Relaxed surfaces of MnFe7 (Fm-3m)

Miller indices refer to the conventional cell with roughly a = 7.3 Å. A slab's termination, or an adsorbate's site, needn't be the most stable one. Unless it was free, the lattice is the bulk crystal's, which may come from another functional.

A (111) slab (21 Fe and 3 Mn atoms, net moment 71.6 μB), relaxed in r2SCAN with the first 8 atoms held:
24
Lattice="5.201 0 0 -2.6005 4.5042 0 0 0 24.8966" pbc="T T F"
Fe 0 0 11.387
Fe 2.601 0 11.387
Fe -1.3 2.252 11.387
Fe 1.3 2.252 11.387
Fe 0 1.501 13.51
Mn 2.601 1.501 13.51
Fe -1.3 3.754 13.51
Fe 1.3 3.754 13.51
Fe 0 1.44 7.117
Fe -1.353 3.784 7.117
Fe 1.353 3.784 7.117
Fe 2.601 1.501 7.328
Mn 0 3.003 9.17
Fe 1.288 0.744 9.291
Fe 3.913 0.744 9.291
Fe 2.601 3.016 9.291
Fe 0 3.003 15.549
Fe 1.28 0.739 15.662
Fe 3.921 0.739 15.662
Fe 2.601 3.027 15.662
Fe -1.253 2.28 17.633
Fe 1.253 2.28 17.633
Fe 0 4.449 17.633
Mn 0 0 18.099

A (100) slab (21 Fe and 3 Mn atoms, net moment 72 μB), relaxed in r2SCAN with the first 8 atoms held:
24
Lattice="5.201 0 0 0 5.201 0 0 0 23.4742" pbc="T T F"
Fe 1.3 1.3 10.818
Fe 3.901 1.3 10.818
Fe 1.3 3.901 10.818
Fe 3.901 3.901 10.818
Fe 0 0 12.657
Fe 2.601 0 12.657
Fe 0 2.601 12.657
Mn 2.601 2.601 12.657
Fe 1.319 1.319 7.21
Fe 3.882 1.319 7.21
Fe 1.319 3.882 7.21
Fe 3.882 3.882 7.21
Mn 0 0 8.959
Fe 2.601 0 8.985
Fe 0 2.601 8.985
Fe 2.601 2.601 9.009
Fe 1.28 1.28 14.465
Fe 3.921 1.28 14.465
Fe 1.28 3.921 14.465
Fe 3.921 3.921 14.465
Fe 2.601 0 16.136
Fe 0 2.601 16.136
Fe 2.601 2.601 16.16
Mn 0 0 16.47

A (110) slab (28 Fe and 4 Mn atoms, net moment 96.8 μB), relaxed in r2SCAN with the first 16 atoms held:
32
Lattice="5.201 0 0 0 7.3554 0 0 0 23.3818" pbc="T T F"
Fe 1.3 1.839 9.741
Fe 3.901 1.839 9.741
Fe 1.3 5.517 9.741
Fe 3.901 5.517 9.741
Fe 0 0 11.041
Fe 2.601 0 11.041
Fe 0 3.678 11.041
Mn 2.601 3.678 11.041
Fe 1.3 1.839 12.341
Fe 3.901 1.839 12.341
Fe 1.3 5.517 12.341
Fe 3.901 5.517 12.341
Mn 0 0 13.641
Fe 2.601 0 13.641
Fe 0 3.678 13.641
Fe 2.601 3.678 13.641
Fe 1.304 1.932 7.22
Fe 3.897 1.932 7.22
Fe 1.304 5.423 7.22
Fe 3.897 5.423 7.22
Mn 0 0 8.327
Fe 2.601 0 8.352
Fe 0 3.678 8.442
Fe 2.601 3.678 8.441
Fe 1.314 1.86 14.986
Fe 3.887 1.86 14.986
Fe 1.314 5.495 14.986
Fe 3.887 5.495 14.986
Fe 2.601 0 16.126
Fe 0 3.678 16.101
Fe 0 0 16.205
Mn 2.601 3.678 16.412

A (331) slab (49 Fe and 7 Mn atoms, net moment 167.6 μB), relaxed in r2SCAN with the first 24 atoms held:
56
Lattice="5.201 0 0 2.6005 11.3354 0 0 0 25.2483" pbc="T T F"
Mn 2.601 4.176 10.515
Fe 5.201 4.176 10.515
Fe 3.901 9.844 10.515
Fe 6.501 9.844 10.515
Fe 2.601 0.597 11.359
Fe 5.201 0.597 11.359
Fe 3.901 6.264 11.359
Fe 6.501 6.264 11.359
Fe 1.3 2.685 12.202
Fe 3.901 2.685 12.202
Fe 2.601 8.352 12.202
Mn 5.201 8.352 12.202
Fe 2.601 4.773 13.046
Fe 5.201 4.773 13.046
Fe 3.901 10.44 13.046
Fe 6.501 10.44 13.046
Fe 2.601 1.193 13.89
Mn 5.201 1.193 13.89
Fe 3.901 6.861 13.89
Fe 6.501 6.861 13.89
Fe 1.3 3.281 14.733
Fe 3.901 3.281 14.733
Fe 2.601 8.949 14.733
Fe 5.201 8.949 14.733
Mn 5.201 6.912 7.001
Fe 1.323 1.549 7.3
Fe 3.878 1.549 7.3
Fe 2.601 7.079 7.361
Fe 2.601 3.703 7.926
Fe 5.201 3.673 7.993
Fe 3.902 9.158 7.977
Fe 6.5 9.158 7.977
Fe 3.921 5.652 8.847
Fe 6.481 5.652 8.847
Fe 5.201 11.242 8.799
Mn 2.601 11.274 8.767
Fe 1.309 2.09 9.649
Fe 3.892 2.09 9.649
Fe 5.201 7.741 9.625
Fe 2.601 7.756 9.727
Fe 5.201 5.347 15.56
Fe 3.923 10.999 15.615
Fe 6.479 10.999 15.615
Mn 2.601 5.347 15.656
Fe 2.601 1.875 16.368
Fe 5.201 1.861 16.383
Fe 3.899 7.535 16.384
Fe 6.503 7.535 16.384
Fe 1.272 3.83 17.331
Fe 3.929 3.83 17.331
Fe 2.601 9.526 17.251
Mn 5.201 9.446 17.596
Fe 1.312 0.457 17.91
Fe 3.889 0.457 17.91
Fe 5.201 6.044 17.867
Fe 2.601 6.165 18.035
